Relaxed structures from a DFT study of randomly placed Al atoms on Zr sites in Al3Zr (I4/mmm); D023 structure, 5.8 per 100 lattice sites, or 23% of the Zr sites

They can include metastable forms, forms that only their symmetry keeps from distorting, and reference structures, such as a clean host or a free molecule. Many lattices were held, and may come from another functional. Learned potentials proposed many of the starting structures, and made any amorphous part.

A periodic cell (168 Al and 40 Zr atoms), relaxed in PBEsol with the lattice free:
208
Lattice="-7.9941 -12.0136 -0.0122 12.0026 -8.0167 0.007 0.0148 0.0074 16.9688" pbc="T T T"
Al 4.015 -18.1 0.008
Al 2.04 -16.014 0.034
Al 6.001 -16.022 0.029
Al 0.018 -13.993 0.015
Al 7.986 -13.946 0.023
Al 5.979 -11.982 0.042
Al 7.996 -10.073 0.023
Al 3.989 -6.097 0.045
Al 7.998 -6.028 0.024
Al -2.061 -4.002 0.007
Al 5.978 -3.998 0.025
Al 4.016 -13.911 0.077
Al 2.08 -11.975 0.079
Al 3.993 -10.018 0.06
Al 5.925 -8.047 0.066
Zr 0.009 -16.013 2.014
Zr 4.035 -16.025 2.04
Zr -0.03 -12.028 2.038
Al 9.987 -10.056 2.029
Zr -4.008 -8.037 2.026
Zr -0.038 -7.997 2.03
Zr 8.004 -7.986 2.015
Zr 0.047 -4.036 1.996
Zr 3.977 -3.997 2.01
Al 2.043 -18.046 2.092
Al -2.005 -14.032 2.123
Al 2.071 -13.954 2.135
Al 6.014 -13.96 2.127
Zr -3.936 -12.013 2.093
Al -6.015 -10.077 2.12
Al -1.985 -9.998 2.095
Al 2.019 -10.02 2.08
Al 5.993 -9.993 2.096
Al 2.029 -6.069 2.104
Al -2.044 -5.972 2.059
Al 5.951 -6.045 2.121
Al 1.986 -1.962 2.107
Al -0.015 -0.04 2.129
Al 7.959 -11.986 2.156
Al 4.093 -11.941 2.24
Al 3.955 -8.062 2.226
Al 4.003 -18.007 4.223
Al 1.997 -16.075 4.218
Al 6.036 -15.989 4.229
Al -4.007 -14.042 4.242
Al 0.007 -14.031 4.221
Al 4.018 -14.03 4.234
Al -5.949 -12.04 4.233
Al 1.971 -11.957 4.211
Al 6.048 -12.006 4.232
Al -3.941 -9.987 4.247
Al -0.017 -9.997 4.237
Al 4.018 -9.984 4.235
Al 8.02 -9.979 4.204
Al -1.982 -7.998 4.249
Al 1.934 -7.987 4.242
Al 6.048 -8.008 4.228
Al 9.985 -8.022 4.216
Al -3.958 -6.065 4.231
Al -0.005 -5.997 4.226
Al 3.977 -5.991 4.247
Al 8.007 -6.008 4.237
Al 5.997 -4.081 4.232
Al -1.967 -4.019 4.19
Al 1.992 -4.027 4.224
Al 0.004 -2.05 4.201
Al -1.985 -11.961 4.264
Al -1.955 -14.019 6.234
Al 1.944 -14.031 6.226
Al -5.962 -9.998 6.233
Al 4.011 -16.005 6.347
Al 3.946 -12.054 6.335
Al -7.945 -11.975 6.322
Al 8.046 -12.001 6.333
Zr 2.018 -18.056 6.448
Al -0.004 -16.006 6.352
Zr 6.054 -13.975 6.448
Al -3.96 -12.021 6.374
Al 0.011 -12.035 6.376
Zr 2.01 -9.978 6.399
Zr 6.008 -10.027 6.417
Zr 10.038 -10.011 6.438
Al -4.006 -8.032 6.38
Al 0.015 -8.001 6.388
Al 3.994 -8.016 6.359
Al 8.014 -8.026 6.35
Al 0.009 -4.022 6.35
Al 4.041 -3.963 6.362
Zr -1.974 -9.98 6.496
Zr -1.988 -6.012 6.498
Zr 2.013 -6.001 6.482
Zr 5.985 -6.049 6.475
Zr 1.975 -2.008 6.455
Al 4.079 -18.014 8.427
Al 6.011 -16.076 8.428
Al 2.013 -15.955 8.394
Al -1.972 -15.931 8.409
Al -3.923 -13.991 8.419
Al 0.018 -14.008 8.402
Al 3.952 -14.023 8.41
Al -1.956 -12.072 8.433
Al -5.98 -11.956 8.428
Al -4.04 -10.019 8.445
Al 8.003 -14.025 8.496
Al 1.998 -12.035 8.46
Al 5.993 -12.016 8.476
Al 0.091 -10.036 8.537
Al 3.936 -10.028 8.514
Al 8.019 -10.014 8.473
Al 2.023 -8.081 8.544
Al -1.99 -8.03 8.519
Al 6.006 -8.035 8.49
Al 10.017 -8.004 8.488
Al 0.02 -6.012 8.51
Al 4.016 -6.007 8.488
Al 8.014 -5.999 8.462
Al -1.978 -3.994 8.497
Al 2.019 -3.98 8.482
Al 0.018 -1.986 8.491
Zr 2.008 -18.005 10.5
Zr 2.033 -14.061 10.512
Zr -1.996 -14.001 10.541
Zr 6.018 -14.006 10.508
Zr -5.997 -10.026 10.544
Zr -1.987 -10.023 10.541
Zr 6.038 -10.037 10.494
Zr 10.004 -10.001 10.541
Zr -2.004 -6.009 10.524
Zr 2.03 -5.98 10.49
Zr 6.03 -5.992 10.472
Zr 2.006 -1.993 10.539
Al 4.012 -20.012 10.617
Al 0.01 -15.994 10.58
Al 4.029 -16.022 10.572
Al -3.987 -12.016 10.592
Al 0.056 -12.021 10.597
Al 3.984 -12.014 10.577
Al -4.014 -8.019 10.596
Al 0.055 -8.041 10.638
Al 4.004 -8.037 10.595
Al 8.006 -7.995 10.626
Al 0.009 -3.995 10.628
Al 4.032 -3.99 10.6
Al 8.017 -12.024 10.651
Al 2.047 -10.06 10.719
Al 3.996 -17.951 12.744
Al -1.961 -16.016 12.737
Al 2.008 -16.015 12.745
Al -3.979 -14.072 12.729
Al 0.014 -14.039 12.742
Al 4.019 -14.039 12.728
Al 2.027 -12.079 12.716
Al -6.005 -12.015 12.737
Al -1.964 -12.031 12.742
Al 5.964 -12.035 12.717
Al -0.004 -10.041 12.729
Al 4.069 -10.009 12.725
Al -2.02 -7.996 12.742
Al 2.067 -7.974 12.706
Al 6.019 -7.981 12.716
Al -4.005 -6.034 12.749
Al 0.012 -5.971 12.728
Al 4.044 -5.98 12.717
Al 8.02 -5.993 12.747
Al 2.027 -4.009 12.747
Al 5.995 -16.003 12.76
Al -3.998 -9.964 12.752
Al 8.004 -9.974 12.768
Al 9.985 -7.987 12.778
Al -1.982 -4.005 12.77
Al 0.013 -2.046 12.761
Al -4.045 -11.993 14.739
Al -0.014 -7.989 14.731
Al -7.954 -12.023 14.804
Al 8.028 -12.014 14.848
Al 2 -9.942 14.848
Al 2.008 -6.054 14.847
Al 2.062 -18.047 14.886
Al -2.003 -13.971 14.87
Al 2.025 -14.027 14.868
Al 6.026 -13.953 14.895
Zr 3.96 -12.01 14.882
Al 6.022 -10.064 14.892
Al -6.013 -10.044 14.871
Al -2.009 -10.026 14.862
Al 10.033 -9.996 14.927
Zr 4.055 -8.007 14.891
Al -2.013 -6.009 14.899
Al 6.005 -5.991 14.869
Al 2.017 -1.966 14.856
Zr 0.026 -16.02 15.01
Zr 4.031 -15.982 14.987
Zr 0.074 -12.01 14.96
Zr -4.035 -8.01 14.981
Zr 7.964 -7.992 14.971
Zr 0.036 -4.035 14.961
Zr 4.016 -4 14.977
Al -3.984 -13.92 16.928
Al -5.979 -12.011 16.948
Al -2.034 -11.996 16.909
Al -3.993 -10.088 16.93
Al 0.023 -9.943 16.928
Al -1.95 -8.011 16.911
Al 0.014 -6.084 16.918
Al 0.016 -1.946 16.944
Al 2.031 -8.03 16.964
Al 10.084 -8.028 16.953
Al 2.017 -4.017 16.956

A periodic cell (168 Al and 40 Zr atoms), relaxed in PBEsol with the lattice free:
208
Lattice="10.0132 1.9992 8.5003 1.9908 14.0032 -8.4883 -9.9847 9.9939 8.4671" pbc="T T T"
Zr 1.986 14.004 -6.449
Al -0.025 16.02 -6.381
Al 1.936 16.032 -4.257
Al 1.961 11.983 -4.247
Al -0.013 14.046 -4.223
Al 3.974 14.013 -4.232
Al -1.976 16.003 -4.228
Al 2.012 5.988 -2.161
Al 0.042 12.039 -2.161
Al 3.922 12.031 -2.247
Al 3.994 15.996 -2.228
Zr 0.01 7.963 -2.069
Al 2.01 10.036 -2.142
Al -1.993 14.006 -2.093
Al 2.028 14.016 -2.091
Al 5.933 13.983 -2.104
Al -2.025 17.971 -2.107
Al 2.056 17.996 -2.11
Zr 7.991 16 -2.004
Zr 0.032 16.05 -2.008
Zr -3.983 20.035 -2.016
Al 3.991 10.077 -0.058
Al 2.028 12.029 -0.054
Al 5.913 12.02 -0.059
Al -3.986 14.056 -0.07
Al -2.03 15.993 -0.058
Al -3.992 17.924 -0.065
Al -0.018 2.015 -0.015
Al 2.003 3.999 -0.004
Al -0.006 5.982 -0.039
Al 4.019 5.978 0.02
Al -1.988 7.994 -0.041
Al 2 8.005 -0.034
Al 0.027 10.07 -0.042
Al -1.915 12.016 -0.027
Al 0.025 13.96 -0.018
Al 4.001 14.007 -0.043
Al 7.977 14.013 0
Al 2.097 15.991 -0.033
Al 5.911 16.009 -0.027
Al 9.976 16.024 0.016
Al 0.031 17.991 -0.007
Al 4.013 18.012 0.005
Al -5.997 19.986 -0.033
Al -1.984 19.998 -0.004
Al -3.982 22.013 0.012
Al 2.08 20.022 0.072
Zr 0.002 4.011 2
Zr 3.981 4.004 2.046
Zr -3.947 8.025 1.988
Zr -0.01 7.975 1.956
Zr 4.005 8 1.999
Zr 7.97 8.027 2.02
Zr -4.028 11.994 1.984
Zr 7.995 11.999 1.995
Zr -3.953 15.981 2.029
Zr 0.025 16.033 2.031
Zr -0.006 19.926 2.013
Zr -7.985 20.002 1.997
Zr -3.995 19.995 2
Al 1.986 2.015 2.148
Al 6.044 5.95 2.14
Al -2.007 5.99 2.101
Al 1.998 6.01 2.116
Al -1.961 10.04 2.069
Al 1.991 10.021 2.064
Al 5.988 10.014 2.123
Al 0.033 11.988 2.111
Zr 4.026 11.995 2.065
Al -5.987 14.034 2.095
Al -1.954 13.969 2.051
Al 1.999 13.969 2.078
Al 5.983 14.003 2.114
Al 9.991 14.002 2.143
Zr 4.009 15.999 2.107
Zr 7.998 15.995 2.058
Al -6.003 17.938 2.07
Al -2.015 17.983 2.109
Al 2.077 18.04 2.149
Al 5.966 18.046 2.132
Al -5.989 21.985 2.125
Al -1.936 22.04 2.115
Al 4.04 20.104 2.222
Al 4.029 2.01 4.25
Al 1.983 4.046 4.243
Al -3.952 6.017 4.247
Al -0.007 6.021 4.231
Al 3.943 6.037 4.234
Al 8.024 6.004 4.229
Al -5.917 8.015 4.236
Al -1.991 8.003 4.22
Al 1.993 8.014 4.21
Al 5.983 8.048 4.237
Al 9.98 8.009 4.223
Al -3.977 10.003 4.213
Al -0.007 9.961 4.194
Al 3.989 9.995 4.239
Al 7.987 10.005 4.247
Al 9.986 11.932 4.222
Al -5.945 11.992 4.23
Al -2.022 11.99 4.196
Al 2.038 11.992 4.223
Al -7.96 13.965 4.212
Al -3.973 13.984 4.211
Al -0.006 14.017 4.219
Al -5.919 15.982 4.222
Al -2 15.98 4.238
Al -7.974 18.012 4.208
Al -3.962 17.988 4.239
Al -5.969 19.942 4.217
Al 1.976 20.025 4.247
Al -3.951 21.967 4.231
Al -0.02 21.957 4.233
Al -1.982 4.039 4.269
Al 5.954 4 4.265
Al 5.996 11.982 4.259
Al 4.006 13.977 4.273
Al 7.988 13.982 4.27
Al 1.997 15.914 4.258
Al 6.026 15.938 4.271
Al -0.038 17.965 4.27
Al 4.002 17.999 4.257
Al -1.998 19.97 4.256
Al 6.076 20.062 4.261
Al 4.034 21.995 4.269
Al -2.035 23.996 4.252
Al 5.978 17.973 6.24
Al 5.89 6.018 6.256
Al 7.953 7.956 6.344
Al -7.965 11.991 6.339
Al 2.04 17.975 6.313
Al 4.023 19.961 6.337
Al 3.954 4.001 6.404
Al 7.956 4.058 6.368
Zr 10.03 6.008 6.442
Zr 1.972 6.053 6.438
Al -3.951 8.007 6.379
Al 0.005 8.019 6.378
Al 3.992 8.002 6.414
Zr -1.976 9.997 6.405
Zr 1.983 10.013 6.405
Al -3.958 12.001 6.386
Al -0.012 11.969 6.359
Al 3.991 11.973 6.374
Al 8.063 12.029 6.377
Zr -1.957 13.979 6.421
Al -3.962 15.957 6.38
Al 0.03 16.017 6.41
Al 3.992 16 6.352
Al 0.051 19.939 6.37
Al -4.034 20.035 6.358
Zr 2.014 22.04 6.421
Al 0.005 24.006 6.354
Zr -1.963 6.003 6.492
Zr -5.951 10 6.49
Zr 6 10.011 6.5
Zr 1.973 13.925 6.465
Zr -5.976 13.996 6.469
Zr 5.979 13.96 6.5
Zr -5.973 17.946 6.455
Zr -2.032 17.985 6.479
Zr -1.959 21.989 6.475
Al 5.976 4.074 8.449
Al 7.934 5.994 8.437
Al 4.025 17.991 8.418
Al 2.027 19.925 8.44
Al 3.983 6.029 8.499
Al 5.985 7.941 8.471
Al -7.985 10.006 8.472
Al 3.938 9.976 8.546
Al -5.954 11.999 8.51
Al 6.008 11.996 8.5
Al -3.894 13.968 8.542
Al 3.99 13.989 8.471
Al -1.98 15.925 8.535
Al 2.014 16.052 8.454
Al -3.988 17.979 8.477
Al 0.074 17.986 8.463
Al -1.991 19.985 8.462
Al 0.037 21.992 8.476
Al 2.019 24.007 8.48
Al 2.001 8.029 8.567
Al -1.965 8.07 8.563
Al -3.887 10.012 8.556
Al 0.005 9.996 8.566
Al 1.993 11.898 8.567
Al -1.959 11.976 8.562
Al -0.044 13.976 8.56
Zr -6.023 9.994 10.523
Zr 2.073 14.016 10.492
Zr 6.016 6 10.556
Al -0.012 8.031 10.606
Al 4.011 8.049 10.598
Al 3.979 11.935 10.609
Al -3.924 11.983 10.609
Al 0.059 11.962 10.609
Al -0.017 15.955 10.574
Al 2.022 17.942 10.609
Al 0.048 19.958 10.558
Al 1.984 9.949 10.74
Al -1.924 10.048 10.745
Al -1.926 13.914 10.731
Al 0.035 10.009 12.744
Al 2.066 12.039 12.735
Al 0.091 13.988 12.715
Al -1.976 12.019 12.75
Al 2.039 10.023 14.845
Zr 0.018 12.006 14.943

A periodic cell (168 Al and 40 Zr atoms), relaxed in PBEsol with the lattice free:
208
Lattice="-12.0018 4.0062 0.0127 -4.0053 -16.0392 -0.0207 -0.0099 0.0246 16.9249" pbc="T T T"
Al -8.028 -14.018 0.003
Al -13.922 -12.04 0.045
Al -10.105 -12.035 0.034
Al -12.019 -10.07 0.026
Al -7.989 -1.93 0.043
Al -11.998 1.987 0.015
Al -9.92 0.029 0.065
Al -6.08 0.014 0.055
Al -8.003 2.012 0.074
Zr -8.016 -12.031 1.972
Al -5.999 -10.015 2
Zr -3.963 -8.011 1.959
Al -6.045 -6.065 2.022
Zr -8.011 -4.018 1.981
Zr -4.021 -4.023 2.011
Zr -12.012 -3.947 1.962
Zr -12.02 0.001 2.014
Zr -3.977 0.011 2.001
Zr -0.047 -0.036 1.994
Al -5.961 -13.98 2.055
Al -3.932 -11.995 2.108
Al -13.987 -10.051 2.074
Al -10.056 -10.04 2.061
Al -12.015 -8.069 2.12
Al -8.072 -8.049 2.11
Al -10.046 -6.05 2.087
Al -13.949 -6.047 2.076
Al -2.02 -5.987 2.07
Al -9.959 -1.955 2.108
Al -6.026 -1.974 2.082
Al -2.034 -2.03 2.085
Al -9.973 2.009 2.127
Al -6.042 2.012 2.12
Al -12.006 -12.035 2.2
Al -8.008 0.052 2.252
Al -4.037 -14.066 4.181
Al -7.99 -14.032 4.18
Al -14.091 -12.049 4.203
Al -9.931 -12.038 4.196
Al -6.012 -12.013 4.169
Al -12.013 -10.047 4.178
Al -7.976 -10.034 4.161
Al -4.007 -9.954 4.176
Al -14.009 -7.998 4.185
Al -10.009 -7.985 4.179
Al -5.993 -8.006 4.163
Al -2.015 -7.996 4.19
Al -8.008 -5.953 4.2
Al -4.012 -6.019 4.191
Al -12.011 -5.946 4.193
Al -10.019 -3.991 4.198
Al -5.993 -4.017 4.2
Al -2.013 -4.021 4.231
Al -12.017 -2.017 4.225
Al -7.997 -2.038 4.219
Al -3.999 -2.025 4.23
Al -10.074 -0.008 4.24
Al -5.936 -0.007 4.224
Al -2.024 -0.014 4.231
Al -12.044 1.991 4.234
Al -8.006 2.024 4.239
Al -11.998 -12.003 6.319
Al -8.015 -11.997 6.322
Al -4.015 -12.007 6.284
Zr -10.001 -9.98 6.346
Al -12.003 -8.011 6.315
Al -8.005 -8.008 6.333
Al -4.003 -7.994 6.343
Al -7.993 -4.023 6.336
Al -8.003 -0.011 6.305
Al -3.997 -0.001 6.328
Al -0.024 -0.002 6.327
Zr -6.012 -14.006 6.434
Zr -14.021 -10.002 6.368
Zr -5.991 -9.994 6.405
Zr -14.011 -6.019 6.432
Zr -10.016 -6.006 6.413
Zr -6.026 -6.039 6.407
Zr -2.015 -6.015 6.423
Al -12.024 -3.995 6.355
Al -4.02 -4.046 6.376
Al -12.027 -0.017 6.357
Zr -6.008 2.002 6.421
Zr -9.999 -2.014 6.456
Zr -5.995 -2.015 6.451
Zr -2.026 -2.027 6.48
Zr -10.005 2.003 6.453
Al -8.014 -14.003 8.434
Al -3.998 -14.02 8.422
Al -13.998 -11.998 8.434
Al -6.019 -11.995 8.445
Al -5.998 0.005 8.435
Al -7.995 2.03 8.444
Al -10.006 -11.942 8.464
Al -11.944 -10.007 8.479
Al -8.061 -10 8.499
Al -4.005 -10 8.472
Al -9.999 -8.069 8.511
Al -13.996 -8.027 8.451
Al -5.992 -7.951 8.542
Al -2.032 -7.957 8.52
Al -12.005 -6.026 8.471
Al -7.948 -6.027 8.537
Al -5.995 -4.093 8.529
Al -2.037 -4.092 8.535
Al -10.004 -4.026 8.469
Al -12.087 -2.008 8.524
Al -7.991 -2.03 8.455
Al -4.011 -2.026 8.487
Al -10.014 -0.013 8.458
Al -2.007 0.008 8.455
Al -12.022 1.991 8.469
Al -4.014 -6.024 8.551
Zr -5.986 -14.024 10.447
Zr -9.98 -2.006 10.445
Zr -10.007 2.01 10.432
Zr -6.012 1.991 10.431
Al -11.987 -11.999 10.53
Zr -5.993 -10.061 10.508
Zr -14.027 -10.005 10.487
Zr -13.988 -6.066 10.514
Zr -10.044 -6.002 10.512
Zr -6.013 -1.955 10.472
Zr -2.004 -1.974 10.475
Al -8.033 -12.021 10.567
Al -4.006 -12.03 10.6
Al -11.957 -8.078 10.596
Al -7.996 -8.009 10.62
Al -3.994 -7.983 10.597
Al -12.052 -3.959 10.579
Al -7.961 -4.049 10.581
Al -4.021 -4.022 10.621
Al -12.031 -0.025 10.588
Al -8.018 0.016 10.573
Al -3.996 0.029 10.587
Al -11.998 4.009 10.591
Al -9.973 -10.038 10.705
Al -5.985 -6.026 10.729
Al -2.05 -5.979 10.721
Al -4.008 -14.087 12.701
Al -8.004 -14.042 12.678
Al -10.009 -12.09 12.667
Al -6.027 -12.051 12.722
Al -14.01 -12.044 12.674
Al -12.033 -10.085 12.687
Al -7.994 -10.081 12.732
Al -4.005 -9.982 12.716
Al -13.982 -8.02 12.732
Al -10.027 -8.001 12.729
Al -6.022 -8.049 12.739
Al -8.03 -5.951 12.724
Al -4.017 -5.99 12.706
Al -11.991 -5.936 12.72
Al -13.993 -4.037 12.722
Al -9.994 -3.96 12.691
Al -6.051 -3.91 12.704
Al -1.97 -3.919 12.698
Al -11.968 -1.973 12.694
Al -8.029 -1.954 12.692
Al -4.009 -1.909 12.688
Al -10.012 0.039 12.672
Al -6.024 0.034 12.698
Al -2 0.015 12.721
Al -11.992 2.039 12.703
Al -8.02 2.016 12.66
Al -4.04 -3.934 14.671
Al -5.957 -13.97 14.825
Zr -12.009 -12.038 14.828
Al -3.951 -11.981 14.773
Al -14.001 -9.993 14.831
Al -10.033 -9.979 14.796
Al -12.014 -8.034 14.793
Al -8.041 -7.997 14.775
Al -13.983 -6.019 14.833
Al -10.022 -6.007 14.817
Al -6.026 -5.983 14.808
Al -2.033 -5.91 14.77
Al -6.004 -1.958 14.841
Al -2.037 -1.988 14.822
Al -10 -1.945 14.814
Al -6.048 2.004 14.839
Zr -8.078 -12.059 14.897
Al -6.026 -10.009 14.856
Zr -3.968 -7.971 14.866
Zr -12.003 -3.93 14.93
Zr -8.026 -3.936 14.902
Zr -11.981 0.049 14.906
Zr -8.025 0.034 14.877
Zr -4.01 0.07 14.937
Al -9.984 2.028 14.851
Zr -11.987 3.999 14.944
Al -4.025 -5.926 16.834
Al -2.083 -3.967 16.849
Al -3.986 -13.947 16.904
Al -5.936 -11.986 16.887
Al -4.002 -10.055 16.873
Al -8.02 -9.944 16.882
Al -13.978 -8.014 16.913
Al -10.048 -8.012 16.89
Al -6.076 -8.01 16.87
Al -2.018 -7.967 16.879
Al -12.002 -6.059 16.918
Al -8.025 -6.059 16.882
Al -9.997 -3.97 16.915
Al -5.973 -3.982 16.856
Al -4.034 -2.023 16.875
Al -12.01 -1.927 16.909
Al -2.005 0.024 16.906
